Relaxed structures from a DFT study of the reaction SiMe3(NMe2) → SiMe3* + NMe2* (dissociative adsorption) on bare TiN(100)

They can include metastable forms and reference structures, such as a clean host or a free molecule. Learned potentials proposed many of the starting structures, and made any amorphous part.

A slab (C5H15N53SiTi52), relaxed in r2SCAN+rVV10 with the first 52 atoms held:
126
Lattice="10.77 0 0 0 10.77 0 0 0 25" pbc="T T F"
N 0 0 6
Ti 2.071 0.414 6
N 4.142 0.828 6
Ti 6.214 1.243 6
N 8.285 1.657 6
Ti 10.356 2.071 6
N 1.657 2.485 6
Ti 3.728 2.9 6
N 5.799 3.314 6
Ti 7.87 3.728 6
N 9.942 4.142 6
Ti 1.243 4.557 6
N 3.314 4.971 6
Ti 5.385 5.385 6
N 7.456 5.799 6
Ti 9.527 6.214 6
N 0.828 6.628 6
Ti 2.9 7.042 6
N 4.971 7.456 6
Ti 7.042 7.87 6
N 9.113 8.285 6
Ti 0.414 8.699 6
N 2.485 9.113 6
Ti 4.557 9.527 6
N 6.628 9.942 6
Ti 8.699 10.356 6
Ti 0 0 8.112
N 2.071 0.414 8.112
Ti 4.142 0.828 8.112
N 6.214 1.243 8.112
Ti 8.285 1.657 8.112
N 10.356 2.071 8.112
Ti 1.657 2.485 8.112
N 3.728 2.9 8.112
Ti 5.799 3.314 8.112
N 7.87 3.728 8.112
Ti 9.942 4.142 8.112
N 1.243 4.557 8.112
Ti 3.314 4.971 8.112
N 5.385 5.385 8.112
Ti 7.456 5.799 8.112
N 9.527 6.214 8.112
Ti 0.828 6.628 8.112
N 2.9 7.042 8.112
Ti 4.971 7.456 8.112
N 7.042 7.87 8.112
Ti 9.113 8.285 8.112
N 0.414 8.699 8.112
Ti 2.485 9.113 8.112
N 4.557 9.527 8.112
Ti 6.628 9.942 8.112
N 8.699 10.356 8.112
N 0.007 0.002 10.236
Ti 2.1 0.426 10.213
Ti 6.183 1.249 10.227
N 8.28 1.657 10.237
Ti 10.36 2.067 10.215
N 1.661 2.488 10.236
Ti 3.743 2.886 10.248
N 5.797 3.313 10.238
Ti 7.85 3.728 10.235
N 9.944 4.141 10.238
Ti 1.265 4.56 10.233
N 3.318 4.966 10.237
N 7.453 5.795 10.238
Ti 9.519 6.213 10.226
N 0.828 6.63 10.235
Ti 2.911 7.037 10.232
N 4.97 7.463 10.239
Ti 7.036 7.86 10.226
N 9.112 8.287 10.234
Ti 0.416 8.704 10.216
N 2.487 9.114 10.238
Ti 4.554 9.55 10.221
N 6.628 9.943 10.236
Ti 8.696 10.359 10.214
N 4.142 0.829 10.262
Ti 5.379 5.376 10.251
Ti 8.318 1.657 12.224
Ti 1.653 2.465 12.227
Ti 9.958 4.134 12.23
Ti 7.548 5.82 12.234
Ti 0.806 6.645 12.228
Ti 4.967 7.54 12.227
Ti 9.114 8.304 12.227
Ti 2.47 9.111 12.227
Ti 6.641 9.961 12.226
Ti 10.763 10.765 12.224
N 2.052 0.408 12.349
Ti 5.816 3.214 12.256
Ti 3.212 4.974 12.255
N 6.233 1.236 12.362
N 10.36 2.067 12.387
N 3.721 2.906 12.365
N 7.881 3.729 12.38
N 1.232 4.556 12.393
N 9.528 6.22 12.4
N 2.895 7.05 12.382
N 7.045 7.875 12.375
N 0.411 8.706 12.387
N 4.56 9.512 12.368
N 8.704 10.359 12.385
Ti 4.121 0.799 12.544
N 5.388 5.392 12.68
Si 5.271 5.21 14.419
N 4.114 0.787 14.518
H 2.736 4.663 14.546
H 5.537 2.654 14.605
H 2.474 2.077 14.729
H 5.859 10.416 14.758
H 7.06 3.526 14.962
C 5.972 3.572 15.035
C 3.489 5.29 15.045
H 3.109 6.313 15.065
H 7.27 6.573 15.099
H 5.823 7.568 15.089
C 3.068 1.367 15.315
C 6.199 6.567 15.325
C 4.985 10.75 15.329
H 2.371 0.612 15.718
H 4.485 9.845 15.719
H 5.707 3.515 16.097
H 3.509 4.913 16.073
H 5.366 0.539 16.2
H 3.472 1.926 16.177
H 6.09 6.418 16.404
